Relaxed structures: Ba2Ag5BiS6

In Ba2Ag5BiS6, a fraction x of the S atoms was replaced by Se. Every composition used one cell of 14 atoms with 6 of these sites, and the atoms and the lattice relaxed.

Ba2Ag5BiS6 (C2/m), relaxed in BEEF-vdW (VASP):
{"group": "C2/m", "cell": {"a": 14.076, "b": 4.276, "c": 11.586, "beta": 96.08}, "sites": [["Ag", "2a", 0, 0, 0], ["Ag", "4i", 0.0144, 0, 0.2487], ["Ag", "4i", 0.1478, 0.5, 0.9625], ["Ba", "4i", 0.2446, 0.5, 0.2981], ["Bi", "2d", 0, 0.5, 0.5], ["S", "4i", 0.0919, 0.5, 0.7346], ["S", "4i", 0.1302, 0, 0.4512], ["S", "4i", 0.1582, 0, 0.104]]}

Ba2Ag5BiSe2S4 (C2/m), relaxed in PBEsol (our DFT code):
{"group": "C2/m", "cell": {"a": 13.694, "b": 4.256, "c": 11.264, "beta": 94.66}, "sites": [["Ag", "2a", 0, 0, 0], ["Ag", "4i", 0.0262, 0, 0.2535], ["Ag", "4i", 0.1494, 0.5, 0.977], ["Ba", "4i", 0.2421, 0.5, 0.2954], ["Bi", "2d", 0, 0.5, 0.5], ["S", "4i", 0.1326, 0, 0.4545], ["S", "4i", 0.1605, 0, 0.1017], ["Se", "4i", 0.0856, 0.5, 0.7474]]}

Ba2Ag5BiSe3S3 (Cm), relaxed in PBEsol (our DFT code):
{"group": "Cm", "cell": {"a": 13.773, "b": 4.279, "c": 11.317, "beta": 93.76}, "sites": [["Ag", "2a", 0.0186, 0, 0.2551], ["Ag", "2a", 0.1393, 0.5, 0.9644], ["Ag", "2a", 0.3605, 0, 0.0352], ["Ag", "2a", 0.4726, 0.5, 0.7532], ["Ag", "2a", 0.4964, 0.5, 0.002], ["Ba", "2a", 0.2511, 0.5, 0.2918], ["Ba", "2a", 0.2544, 0, 0.7137], ["Bi", "2a", 0.0049, 0.5, 0.4918], ["S", "2a", 0.1358, 0, 0.4485], ["S", "2a", 0.3375, 0.5, 0.9045], ["S", "2a", 0.4168, 0, 0.2563], ["Se", "2a", 0.0824, 0.5, 0.7388], ["Se", "2a", 0.1635, 0, 0.0989], ["Se", "2a", 0.3663, 0.5, 0.5458]]}

Ba2Ag5BiSe3S3 (Cm), relaxed in BEEF-vdW (VASP):
{"group": "Cm", "cell": {"a": 14.305, "b": 4.368, "c": 11.801, "beta": 95.45}, "sites": [["Ag", "2a", 0.0132, 0, 0.2508], ["Ag", "2a", 0.1421, 0.5, 0.9626], ["Ag", "2a", 0.3554, 0, 0.0366], ["Ag", "2a", 0.4793, 0.5, 0.7573], ["Ag", "2a", 0.4952, 0.5, 0.0022], ["Ba", "2a", 0.2478, 0.5, 0.299], ["Ba", "2a", 0.2582, 0, 0.7066], ["Bi", "2a", 0.0052, 0.5, 0.4922], ["S", "2a", 0.133, 0, 0.4483], ["S", "2a", 0.3402, 0.5, 0.8984], ["S", "2a", 0.4094, 0, 0.2629], ["Se", "2a", 0.0902, 0.5, 0.7335], ["Se", "2a", 0.1599, 0, 0.103], ["Se", "2a", 0.3709, 0.5, 0.5465]]}

Ba2Ag5BiSe5S (Cm), relaxed in PBEsol (our DFT code):
{"group": "Cm", "cell": {"a": 13.879, "b": 4.342, "c": 11.458, "beta": 93.73}, "sites": [["Ag", "2a", 0.0265, 0, 0.2566], ["Ag", "2a", 0.132, 0.5, 0.9678], ["Ag", "2a", 0.3615, 0, 0.0318], ["Ag", "2a", 0.4767, 0.5, 0.7541], ["Ag", "2a", 0.4966, 0.5, 0.0051], ["Ba", "2a", 0.2453, 0.5, 0.2943], ["Ba", "2a", 0.2524, 0, 0.7024], ["Bi", "2a", 0.0059, 0.5, 0.4974], ["S", "2a", 0.1357, 0, 0.451], ["Se", "2a", 0.0836, 0.5, 0.74], ["Se", "2a", 0.1643, 0, 0.0982], ["Se", "2a", 0.3327, 0.5, 0.9003], ["Se", "2a", 0.3693, 0.5, 0.5447], ["Se", "2a", 0.4175, 0, 0.2562]]}

Ba2Ag5BiSe6 (C2/m), relaxed in PBEsol (our DFT code):
{"group": "C2/m", "cell": {"a": 13.928, "b": 4.377, "c": 11.474, "beta": 93.27}, "sites": [["Ag", "2a", 0, 0, 0], ["Ag", "4i", 0.0257, 0, 0.2503], ["Ag", "4i", 0.1333, 0.5, 0.9675], ["Ba", "4i", 0.2488, 0.5, 0.2879], ["Bi", "2d", 0, 0.5, 0.5], ["Se", "4i", 0.0809, 0.5, 0.7424], ["Se", "4i", 0.1367, 0, 0.4532], ["Se", "4i", 0.1659, 0, 0.0952]]}

Ba2Ag5BiSe6 (C2/m), relaxed in BEEF-vdW (VASP):
{"group": "C2/m", "cell": {"a": 14.518, "b": 4.467, "c": 11.978, "beta": 95.01}, "sites": [["Ag", "2a", 0, 0, 0], ["Ag", "4i", 0.0198, 0, 0.2459], ["Ag", "4i", 0.1386, 0.5, 0.9651], ["Ba", "4i", 0.2456, 0.5, 0.2953], ["Bi", "2d", 0, 0.5, 0.5], ["Se", "4i", 0.0885, 0.5, 0.737], ["Se", "4i", 0.1328, 0, 0.4524], ["Se", "4i", 0.1622, 0, 0.1006]]}
